Relaxed surfaces of Cs2CdGeSe4 (C2/c)

Miller indices refer to the conventional cell with roughly a = 11.5 Å, b = 11.2 Å, c = 17.1 Å, beta = 100.8°. A slab's termination, or an adsorbate's site, needn't be the most stable one. Unless it was free, the lattice is the bulk crystal's, which may come from another functional.

A (10-1) slab (8 Cd, 16 Cs, 8 Ge and 32 Se atoms), relaxed in r2SCAN+rVV10:
64
Lattice="11.2818 0 0 0 18.47 0 0 0 26.519" pbc="T T F"
Se 7.265 4.343 8.078
Se 9.658 13.578 8.078
Cs 10.175 2.533 9.205
Cd 8.735 6.146 9.163
Cs 6.748 11.768 9.205
Cd 8.187 15.381 9.163
Se 7.633 8.462 9.549
Se 9.29 17.697 9.549
Cs 2.442 8.196 9.588
Cs 3.199 17.431 9.588
Se 4.507 2.364 9.875
Se 1.133 11.599 9.875
Ge 6.182 3.911 10.121
Ge 10.741 13.146 10.121
Se 11.002 5.872 10.306
Se 5.921 15.107 10.306
Se 4.943 5.901 10.872
Se 0.698 15.136 10.872
Ge 6.403 7.747 11.406
Ge 10.52 16.982 11.406
Se 0.657 0.349 11.893
Se 7.705 3.332 11.856
Se 4.984 9.584 11.893
Se 9.218 12.567 11.856
Cs 6.238 0.026 12.042
Cs 10.684 9.261 12.042
Cs 2.015 3.68 12.067
Cs 3.626 12.915 12.067
Cd 9.377 5.384 12.33
Cd 7.545 14.619 12.33
Se 2.131 7.025 13.268
Se 7.772 7.288 13.251
Se 3.51 16.26 13.268
Se 9.151 16.523 13.251
Cd 3.736 8.929 14.189
Cd 1.904 18.164 14.189
Cs 9.267 1.398 14.452
Cs 5.043 5.052 14.477
Cs 7.656 10.633 14.452
Cs 0.597 14.287 14.477
Se 10.624 4.728 14.626
Se 6.298 13.963 14.626
Se 3.577 1.746 14.663
Se 2.064 10.981 14.663
Ge 0.762 6.566 15.113
Ge 4.879 15.801 15.113
Se 10.583 8.412 15.647
Se 6.339 17.647 15.647
Se 5.361 8.441 16.213
Se 0.28 17.676 16.213
Ge 5.1 1.166 16.398
Ge 0.541 10.401 16.398
Se 6.774 2.714 16.644
Se 10.148 11.949 16.644
Cs 8.083 6.117 16.931
Cs 8.839 15.352 16.931
Se 1.992 5.851 16.97
Se 3.649 15.086 16.97
Cs 1.107 2.545 17.314
Cs 4.534 11.78 17.314
Cd 3.095 8.167 17.356
Cd 2.546 17.402 17.356
Se 4.017 0.735 18.441
Se 1.624 9.97 18.441

A (001) slab (4 Cd, 8 Cs, 4 Ge and 16 Se atoms), relaxed in r2SCAN+rVV10:
32
Lattice="8.0688 0 0 -0.1818 8.0668 0 0 0 30.4575" pbc="T T F"
Se 4.896 0.325 8.132
Se 5.083 4.093 8.256
Cs 0.676 4.215 8.688
Cs 0.682 0.14 8.885
Ge 4.764 2.169 9.563
Cd 4.536 6.275 9.769
Se 2.775 2.34 10.798
Se 6.678 2.239 11.105
Se 2.327 6.045 11.067
Se 6.686 6.384 11.362
Cd 2.708 0.187 12.338
Ge 6.673 0.3 12.569
Cs 4.518 4.285 13.376
Cs 0.555 4.404 13.631
Se 0.522 0.661 13.905
Se 4.809 0.374 14
Se 6.451 4.395 16.457
Se 2.669 4.107 16.552
Cs 2.637 0.364 16.826
Cs 6.742 0.484 17.082
Ge 4.587 4.469 17.888
Cd 0.484 4.582 18.119
Se 4.393 6.452 19.096
Se 4.582 2.53 19.353
Se 0.683 6.791 19.391
Se 0.417 2.429 19.659
Cd 6.542 6.561 20.688
Ge 6.497 2.6 20.895
Cs 2.509 4.629 21.572
Cs 2.515 0.554 21.77
Se 6.177 0.676 22.202
Se 6.364 4.444 22.325

A (11-1) slab (8 Cd, 16 Cs, 8 Ge and 32 Se atoms), relaxed in r2SCAN+rVV10:
64
Lattice="8.0688 0 0 2.257 17.5318 0 0 0 30.796" pbc="T T F"
Cs 5.931 3.611 7.976
Se 1.524 3.31 8.242
Se 3.865 6.149 9.217
Cs 8.062 12.354 9.278
Se 8.048 6.475 9.384
Se 5.846 15.154 9.521
Cs 4.023 12.149 9.718
Ge 1.889 5.003 9.752
Cd 7.936 16.417 10.108
Se 2.146 15.129 10.191
Se 6.162 9.587 10.324
Se 1.856 9.719 10.622
Cs 1.826 0.731 10.698
Ge 8.061 8.308 10.916
Se 6.001 1.275 11.019
Cd 3.976 8.07 10.973
Se 1.854 4.151 11.983
Cs 5.934 4.814 11.959
Cd 5.95 14.773 12.127
Ge 1.898 14.621 12.47
Se 8.095 13.274 12.939
Se 7.851 7.68 13.163
Se 3.828 13.454 13.203
Ge 5.79 0.507 13.257
Cd 1.987 6.286 13.543
Se 4.172 7.601 13.501
Se 6.04 16.919 13.657
Se 9.989 16.639 13.791
Cs 5.969 10.508 14.066
Cs 1.976 10.308 14.36
Se 6.06 2.352 14.656
Cs 1.736 2.119 14.85
Cs 5.787 5.725 15.946
Se 1.464 5.492 16.14
Cs 7.805 15.067 16.436
Cs 3.812 14.867 16.73
Se 7.861 8.736 17.005
Se 3.741 8.457 17.139
Se 3.351 0.243 17.295
Cd 5.536 1.557 17.253
Ge 1.734 7.337 17.539
Se 7.741 0.164 17.633
Se 5.952 11.921 17.593
Se 1.685 12.102 17.857
Ge 7.882 10.754 18.326
Cd 3.831 10.602 18.669
Cs 1.59 3.03 18.837
Se 5.67 3.693 18.813
Se 1.523 6.569 19.777
Cd 5.805 17.305 19.823
Ge 9.788 17.068 19.88
Cs 5.697 7.113 20.098
Se 7.925 15.656 20.174
Se 3.619 15.788 20.472
Se 7.635 10.247 20.605
Cd 1.845 8.958 20.688
Ge 5.635 2.84 21.044
Cs 5.757 13.227 21.078
Se 3.935 10.222 21.275
Se 7.544 1.368 21.412
Cs 1.719 13.022 21.518
Se 3.658 1.695 21.579
Se 5.999 4.533 22.554
Cs 1.592 4.232 22.82

A (11-2) slab (8 Cd, 16 Cs, 8 Ge and 32 Se atoms), relaxed in r2SCAN+rVV10 with the first 20 atoms held:
64
Lattice="8.0688 0 0 2.0752 21.5433 0 0 0 29.6911" pbc="T T F"
Ge 1.919 6.576 12.374
Se 8.096 15.616 12.514
Se 3.809 15.857 12.674
Se 7.839 10.381 14.236
Cs 5.929 13.407 14.311
Cd 5.757 0.999 14.4
Cs 5.952 7.23 14.487
Cs 1.951 13.29 14.544
Se 1.788 6.671 14.718
Se 4.17 10.402 14.687
Se 5.917 3.626 14.974
Se 5.611 21.437 15.004
Cs 7.829 18.549 15.148
Cs 1.753 3.067 15.205
Cd 1.949 9.298 15.291
Cs 3.851 18.432 15.38
Se 10.01 21.459 15.455
Se 5.972 15.983 17.017
Se 1.684 16.224 17.177
Ge 5.786 3.721 17.317
Se 5.826 16.212 8.656
Cd 7.925 17.599 8.724
Se 8.221 20.15 8.718
Cs 4.031 19.36 8.801
Cs 8.041 13.431 9.29
Se 2.108 16.352 9.258
Cs 4.049 13.398 9.833
Se 6.171 10.967 10.918
Ge 8.052 20.198 11.075
Se 1.892 11.214 11.153
Cd 5.959 16.737 11.242
Se 8.085 7.718 11.347
Cs 5.943 4.461 11.414
Se 3.902 7.357 11.407
Ge 1.889 16.705 11.572
Se 6.303 0.854 11.716
Se 1.577 4.377 11.713
Ge 8.084 10.023 11.949
Se 6.038 19.303 11.881
Cs 1.984 0.879 12.037
Se 1.925 19.059 12.074
Cd 4.01 9.838 12.169
Cd 3.695 0.458 17.522
Se 7.855 12.78 17.617
Ge 7.69 0.273 17.742
Cs 5.722 9.418 17.654
Se 3.742 12.536 17.81
Se 6.129 5.92 17.978
Se 1.402 9.443 17.975
Ge 7.891 15.134 18.119
Se 7.689 2.578 18.344
Se 3.803 2.94 18.284
Cs 1.762 5.836 18.277
Cd 3.821 15.103 18.449
Se 7.888 20.625 18.538
Ge 1.728 11.642 18.616
Se 3.609 20.873 18.773
Cs 5.731 18.442 19.858
Se 7.672 15.488 20.433
Cs 9.808 18.409 20.401
Cs 5.75 12.48 20.89
Se 1.56 11.69 20.973
Cd 1.856 14.241 20.967
Se 3.955 15.628 21.035

A (100) slab (8 Cd, 16 Cs, 8 Ge and 32 Se atoms), relaxed in r2SCAN+rVV10 with the first 20 atoms held:
64
Lattice="11.2818 0 0 0 16.9325 0 0 0 27.9733" pbc="T T F"
Cd 9.269 1.574 12.303
Cd 2.013 10.04 12.303
Ge 6.401 4.24 12.772
Ge 4.881 12.706 12.772
Cs 5.04 0.205 13.605
Cs 6.241 8.671 13.605
Se 0.84 8.118 13.841
Se 10.442 16.584 13.841
Se 2.018 2.226 13.923
Se 9.263 10.693 13.923
Se 7.659 2.753 14.05
Se 3.622 11.22 14.05
Se 4.801 5.328 14.132
Se 6.481 13.794 14.132
Cs 10.681 4.775 14.368
Cs 0.6 13.241 14.368
Ge 0.76 0.739 15.201
Ge 10.522 9.206 15.201
Cd 3.628 3.405 15.67
Cd 7.654 11.872 15.67
Se 7.425 3.074 8.144
Se 3.857 11.54 8.144
Se 4.433 0.715 8.515
Se 6.848 9.182 8.515
Cs 5.373 5.992 8.7
Cs 5.909 14.459 8.7
Ge 6.188 1.682 9.587
Ge 5.094 10.148 9.587
Cd 8.802 3.982 10.083
Cd 2.48 12.448 10.083
Se 7.574 0.15 10.778
Cs 1.701 0.366 10.78
Se 3.707 8.616 10.778
Cs 9.58 8.832 10.78
Se 10.959 3.182 11.089
Se 0.323 11.648 11.089
Se 4.971 3.069 11.226
Se 6.31 11.536 11.226
Se 7.674 5.862 11.648
Se 3.608 14.328 11.648
Cs 2.257 5.475 11.651
Cs 9.025 13.942 11.651
Se 9.249 7.584 16.325
Cs 3.384 7.971 16.322
Se 2.033 16.05 16.325
Cs 7.898 16.437 16.322
Se 10.612 1.91 16.748
Se 0.669 10.377 16.748
Se 5.318 1.798 16.884
Se 5.964 10.264 16.884
Cs 7.342 4.614 17.194
Se 1.933 4.83 17.195
Cs 3.94 13.08 17.194
Se 9.348 13.296 17.195
Cd 3.161 0.998 17.89
Cd 8.12 9.464 17.89
Ge 0.547 3.298 18.386
Ge 10.735 11.764 18.386
Cs 0.268 7.454 19.273
Cs 11.014 15.92 19.273
Se 10.074 4.264 19.458
Se 1.208 12.731 19.458
Se 1.784 1.906 19.829
Se 9.498 10.372 19.829
